Relaxed surfaces of Ge2NaBr5 (C2)

Miller indices refer to the conventional cell with roughly a = 12.8 Å, b = 5.7 Å, c = 9.0 Å, beta = 135.0°. A slab's termination, or an adsorbate's site, needn't be the most stable one. Unless it was free, the lattice is the bulk crystal's, which may come from another functional.

A (10-1) slab (15 Br, 6 Ge and 3 Na atoms), relaxed in r2SCAN+rVV10:
24
Lattice="5.7391 0 0 0 8.9665 0 0 0 27.4813" pbc="T T F"
Br 5.561 0.791 7.396
Br 3.012 7.101 8.034
Ge 5.505 7.277 8.215
Br 5.676 4.168 8.918
Na 2.798 4.524 9.2
Ge 5.568 1.711 9.814
Br 2.955 1.713 9.979
Br 5.617 7.792 10.651
Br 2.789 5.099 12.067
Br 0.142 2.483 12.86
Ge 2.714 2.507 12.925
Br 2.808 8.723 13.741
Na 5.671 8.723 13.741
Br 0.142 5.996 14.621
Ge 2.714 5.972 14.556
Br 2.789 3.38 15.415
Br 5.617 0.687 16.83
Br 2.955 6.767 17.502
Ge 5.568 6.768 17.668
Na 2.798 3.955 18.281
Br 5.676 4.311 18.564
Ge 5.505 1.203 19.266
Br 3.012 1.379 19.447
Br 5.561 7.688 20.085

A (11-1) slab (15 Br, 6 Ge and 3 Na atoms), relaxed in r2SCAN+rVV10 with the first 8 atoms held:
24
Lattice="6.9867 0 0 1.3894 7.0049 0 0 0 28.1732" pbc="T T F"
Br 2.447 4.362 12.292
Na 0.037 0.029 12.573
Br 5.823 2.558 13.226
Br 2.481 1.017 14.107
Ge 1.497 3.571 14.529
Br 7.232 6.09 15.02
Ge 4.676 1.674 15.332
Br 3.631 4.178 15.881
Br 4.51 6.306 7.258
Na 2.535 1.986 7.882
Br 1.234 4.513 8.268
Br 4.996 2.863 9.008
Ge 3.696 5.541 9.468
Br 1.295 0.871 10.147
Ge 6.974 3.731 10.391
Br 6.055 6.08 10.88
Br 7.004 2.436 17.258
Na 6.118 5.182 17.491
Br 3.387 0.673 18.044
Br 1.726 5.954 19.211
Ge 6.043 1.868 19.523
Br 5.164 4.157 20.023
Ge 3.719 6.949 20.208
Br 1.327 2.305 20.71

A (20-3) slab (20 Br, 8 Ge and 4 Na atoms), relaxed in r2SCAN+rVV10:
32
Lattice="5.7391 0 0 2.8696 14.3439 0 0 0 23.8622" pbc="T T F"
Br 3.094 8.579 7.316
Br 2.997 2.846 7.506
Ge 5.574 8.556 7.497
Br 5.738 5.91 7.551
Br 5.57 11.546 7.636
Br 5.525 0.121 7.716
Ge 5.523 2.519 7.73
Na 2.867 5.759 7.708
Br 5.698 8.65 10.072
Ge 5.574 11.34 10.069
Br 5.518 2.791 10.425
Br 3.032 11.343 10.367
Na 8.486 14.147 10.619
Br 2.753 0.071 10.732
Ge 2.764 2.643 10.719
Br 2.8 5.715 10.66
Ge 2.764 5.841 13.143
Br 2.753 8.412 13.13
Br 2.8 2.769 13.202
Na 5.617 8.681 13.243
Br 5.518 5.693 13.437
Br 5.902 11.485 13.496
Ge 2.704 11.488 13.793
Br 8.567 14.178 13.79
Ge 5.523 5.965 16.132
Br 5.525 8.363 16.146
Na 2.867 2.725 16.154
Br 2.701 11.282 16.226
Br 5.738 2.573 16.311
Br 2.997 5.638 16.356
Ge 8.443 14.272 16.365
Br 5.964 14.248 16.546

A (40-3) slab (20 Br, 8 Ge and 4 Na atoms), relaxed in r2SCAN+rVV10 with the first 12 atoms held:
32
Lattice="5.7391 0 0 2.8696 14.1136 0 0 0 27.4331" pbc="T T F"
Br 2.999 10.752 11.981
Ge 5.551 10.817 12.09
Ge 2.682 0.479 12.393
Br 0.129 0.544 12.502
Br 5.626 4.509 13.31
Na 2.78 8.471 13.717
Br 5.656 8.471 13.717
Br 5.626 12.433 14.124
Br 2.999 2.284 14.931
Ge 5.551 2.349 15.04
Ge 5.551 6.125 15.343
Br 2.999 6.19 15.452
Br 2.562 7.335 7.311
Br 5.843 5.017 8.906
Ge 2.567 5.164 8.951
Ge 2.58 8.87 9.34
Br 5.859 9.089 9.503
Br 5.607 12.985 10.409
Br 2.778 2.836 10.666
Na 5.64 2.904 10.832
Br 2.747 6.804 10.963
Br 2.717 10.328 16.35
Na 5.657 14 16.599
Br 5.665 0.189 16.786
Br 5.628 3.98 17.101
Br 5.772 7.904 17.933
Ge 2.633 7.93 18.173
Ge 2.618 11.727 18.397
Br 5.866 11.932 18.539
Na 5.53 5.572 19.529
Br 2.667 5.852 19.852
Br 2.647 9.598 20.085

A (001) slab (15 Br, 6 Ge and 3 Na atoms), relaxed in r2SCAN+rVV10 with the first 10 atoms held:
24
Lattice="5.7391 0 0 2.8696 6.5395 0 0 0 32.786" pbc="T T F"
Br 2.756 4.972 12.644
Br 2.756 1.342 13.776
Ge 2.682 3.835 14.978
Br 5.868 3.765 15.084
Br 2.787 6.314 16.393
Na 5.649 6.314 16.393
Br 2.999 2.324 17.702
Ge 5.551 2.254 17.808
Br 5.626 4.747 19.01
Br 5.626 1.117 20.143
Br 5.519 1.267 7.563
Br 2.93 3.711 8.602
Ge 5.468 3.413 8.663
Na 8.453 6.247 10.005
Br 5.587 6.46 10.298
Br 5.501 2.477 11.17
Ge 2.728 2.255 11.391
Ge 5.597 3.834 21.395
Br 2.631 3.613 21.616
Br 5.587 6.168 22.488
Na 8.453 6.382 22.781
Ge 2.599 2.676 24.123
Br 5.799 2.378 24.184
Br 2.649 4.822 25.223

A (20-1) slab (10 Br, 4 Ge and 2 Na atoms), relaxed in r2SCAN+rVV10 with the first 6 atoms held:
16
Lattice="5.7391 0 0 2.8696 6.3702 0 0 0 26.4171" pbc="T T F"
Br 2.999 1.449 11.351
Ge 5.551 1.557 11.418
Br 5.626 3.931 12.472
Na 2.78 0.231 13.945
Br 5.656 0.231 13.945
Br 2.756 2.902 15.419
Br 5.606 6.158 7.289
Na 5.601 0.139 7.462
Br 5.646 2.675 8.836
Ge 5.562 5.101 9.815
Br 2.979 5.138 9.927
Br 5.843 5.385 16.524
Ge 2.625 5.591 16.604
Ge 2.78 1.969 17.74
Br 5.37 1.643 17.87
Br 2.811 4.226 18.939

A (31-2) slab (20 Br, 8 Ge and 4 Na atoms), relaxed in r2SCAN+rVV10 with the first 11 atoms held:
32
Lattice="6.9867 0 0 -3.2402 10.1409 0 0 0 28.2093" pbc="T T F"
Ge 0.047 4.177 12.203
Na 0.037 0.063 12.365
Ge 3.854 6.226 12.411
Br -0.999 6.108 13.889
Br 2.602 8.198 14.055
Br 2.481 0.19 14.185
Br 5.823 1.965 14.155
Br 2.447 3.995 14.204
Ge 4.676 0.176 15.575
Na 1.426 6.202 15.737
Ge 1.497 2.225 15.784
Br 2.96 1.944 7.22
Br 0.198 8.403 7.287
Br 3.589 10.05 7.312
Ge 2.119 0.151 8.683
Ge 2.293 8.383 8.79
Na 2.498 3.946 9.123
Br 1.465 10.049 10.4
Br 1.112 2.09 10.7
Br 1.196 5.926 10.727
Br 4.838 4.173 10.791
Br -2.173 7.964 10.861
Br 3.63 2.07 17.271
Br 0.149 8.146 17.454
Br 0.542 4.196 17.561
Br -3.235 10.13 17.643
Br 4.075 6.068 17.982
Na 5.953 2.375 18.934
Ge -0.821 6.569 19.117
Ge 2.86 8.763 19.581
Br -1.8 8.55 20.638
Br 5.432 0.549 20.998

A (30-2) slab (25 Br, 10 Ge and 5 Na atoms), relaxed in r2SCAN+rVV10 with the first 17 atoms held:
40
Lattice="5.7391 0 0 0 19.9787 0 0 0 27.1406" pbc="T T F"
Ge 5.551 3.94 11.449
Br 2.999 4.02 11.547
Br 2.999 0.08 11.608
Br 2.787 12.04 11.578
Na 5.649 12.04 11.578
Ge 5.551 0.161 11.707
Br 2.756 8.061 11.76
Br 5.626 2.059 13.479
Ge 2.682 9.96 13.532
Br 0.129 10.04 13.631
Br 0.129 6.1 13.692
Na 2.78 18.059 13.661
Br 5.656 18.059 13.661
Ge 2.682 6.18 13.791
Br 5.626 14.081 13.844
Br 2.756 8.079 15.563
Ge 5.551 15.979 15.616
Br 2.627 19.784 7.178
Na 5.489 0.092 7.485
Br 2.602 16.03 7.519
Ge 2.6 17.952 9.145
Br 5.622 5.82 9.389
Br 5.736 18.009 9.403
Br 0.107 13.927 9.454
Na 2.749 6.092 9.603
Ge 2.601 14.157 9.563
Br 5.629 2.024 9.652
Br 2.699 15.895 11.337
Na 5.641 4.016 15.688
Br 2.975 16.092 15.674
Br 2.781 4.116 15.817
Br 3.031 12.081 15.751
Ge 5.507 12.334 15.8
Br 2.754 0.145 16.121
Br 5.535 14.16 17.594
Ge 2.571 2.054 17.878
Br 0.11 2.21 17.903
Br 0.113 18.083 17.878
Ge 2.577 18.311 18.012
Br 2.563 0.151 19.804
